Relaxed structures: TiMnTe4

In TiMnTe4, one Ti atom in 4 was replaced by Nb, Sn or Bi. All runs used one cell of 24 atoms, in which the atoms and the lattice relaxed.

TiMnTe4 (P-3m1), spin-polarized, relaxed in LDA (CP2K):
{"group": "P-3m1", "cell": {"a": 3.738, "c": 12.286}, "sites": [["Mn", "1a", 0, 0, 0], ["Te", "2d", "1/3", "2/3", 0.1223], ["Te", "2d", "1/3", "2/3", 0.6365], ["Ti", "1b", 0, 0, 0.5]]}

Nb substituting for Ti in TiMnTe4 (P-3m1), 1 in 4, spin-polarized, relaxed in r2SCAN+rVV10 (our DFT code):
{"group": "P-3m1", "cell": {"a": 7.615, "c": 12.954}, "sites": [["Mn", "1a", 0, 0, 0], ["Mn", "3e", 0, 0.5, 0], ["Nb", "1b", 0, 0, 0.5], ["Te", "2d", "1/3", "2/3", 0.1194], ["Te", "2d", "1/3", "2/3", 0.6303], ["Te", "6i", 0.1665, 0.3329, 0.8804], ["Te", "6i", 0.1684, 0.3368, 0.3677], ["Ti", "3f", 0, 0.5, 0.5]]}

Nb substituting for Ti in TiMnTe4 (P-3m1), 1 in 4, spin-polarized, relaxed in rVV10 (our DFT code):
{"group": "P-3m1", "cell": {"a": 7.661, "c": 12.881}, "sites": [["Mn", "1a", 0, 0, 0], ["Mn", "3e", 0, 0.5, 0], ["Nb", "1b", 0, 0, 0.5], ["Te", "2d", "1/3", "2/3", 0.119], ["Te", "2d", "1/3", "2/3", 0.6335], ["Te", "6i", 0.1666, 0.3332, 0.8805], ["Te", "6i", 0.1685, 0.3371, 0.3641], ["Ti", "3f", 0, 0.5, 0.5]]}

Sn substituting for Ti in TiMnTe4 (P-3m1), 1 in 4, spin-polarized, relaxed in r2SCAN+rVV10 (our DFT code):
{"group": "P-3m1", "cell": {"a": 7.902, "c": 12.33}, "sites": [["Mn", "1a", 0, 0, 0], ["Mn", "3e", 0, 0.5, 0], ["Sn", "1b", 0, 0, 0.5], ["Te", "2d", "1/3", "2/3", 0.1194], ["Te", "2d", "1/3", "2/3", 0.6326], ["Te", "6i", 0.1667, 0.3333, 0.8814], ["Te", "6i", 0.1758, 0.3517, 0.3653], ["Ti", "3f", 0, 0.5, 0.5]]}

Sn substituting for Ti in TiMnTe4 (P-3m1), 1 in 4, spin-polarized, relaxed in rVV10 (our DFT code):
{"group": "P-3m1", "cell": {"a": 7.975, "c": 12.325}, "sites": [["Mn", "1a", 0, 0, 0], ["Mn", "3e", 0, 0.5, 0], ["Sn", "1b", 0, 0, 0.5], ["Te", "2d", "1/3", "2/3", 0.1191], ["Te", "2d", "1/3", "2/3", 0.6349], ["Te", "6i", 0.1666, 0.3333, 0.8808], ["Te", "6i", 0.1775, 0.355, 0.3622], ["Ti", "3f", 0, 0.5, 0.5]]}

Bi substituting for Ti in TiMnTe4 (P-3m1), 1 in 4, spin-polarized, relaxed in r2SCAN+rVV10 (our DFT code):
{"group": "P-3m1", "cell": {"a": 7.959, "c": 12.277}, "sites": [["Bi", "1b", 0, 0, 0.5], ["Mn", "1a", 0, 0, 0], ["Mn", "3e", 0, 0.5, 0], ["Te", "2d", "1/3", "2/3", 0.118], ["Te", "2d", "1/3", "2/3", 0.632], ["Te", "6i", 0.1668, 0.3335, 0.8818], ["Te", "6i", 0.18, 0.36, 0.3623], ["Ti", "3f", 0, 0.5, 0.5]]}

Bi substituting for Ti in TiMnTe4 (P-3m1), 1 in 4, spin-polarized, relaxed in rVV10 (our DFT code):
{"group": "P-3m1", "cell": {"a": 8.013, "c": 12.341}, "sites": [["Bi", "1b", 0, 0, 0.5], ["Mn", "1a", 0, 0, 0], ["Mn", "3e", 0, 0.5, 0], ["Te", "2d", "1/3", "2/3", 0.1174], ["Te", "2d", "1/3", "2/3", 0.6339], ["Te", "6i", 0.1667, 0.3334, 0.8814], ["Te", "6i", 0.1805, 0.361, 0.3596], ["Ti", "3f", 0, 0.5, 0.5]]}

Bi substituting for Ti in TiMnTe4 (P-3m1), 1 in 4, spin-polarized, relaxed in LDA (CP2K):
{"group": "P-3m1", "cell": {"a": 7.764, "c": 11.982}, "sites": [["Bi", "1b", 0, 0, 0.5], ["Mn", "1a", 0, 0, 0], ["Mn", "3e", 0, 0.5, 0], ["Te", "2d", "1/3", "2/3", 0.1193], ["Te", "2d", "1/3", "2/3", 0.6359], ["Te", "6i", 0.1668, 0.3335, 0.8797], ["Te", "6i", 0.1806, 0.3612, 0.3574], ["Ti", "3f", 0, 0.5, 0.5]]}
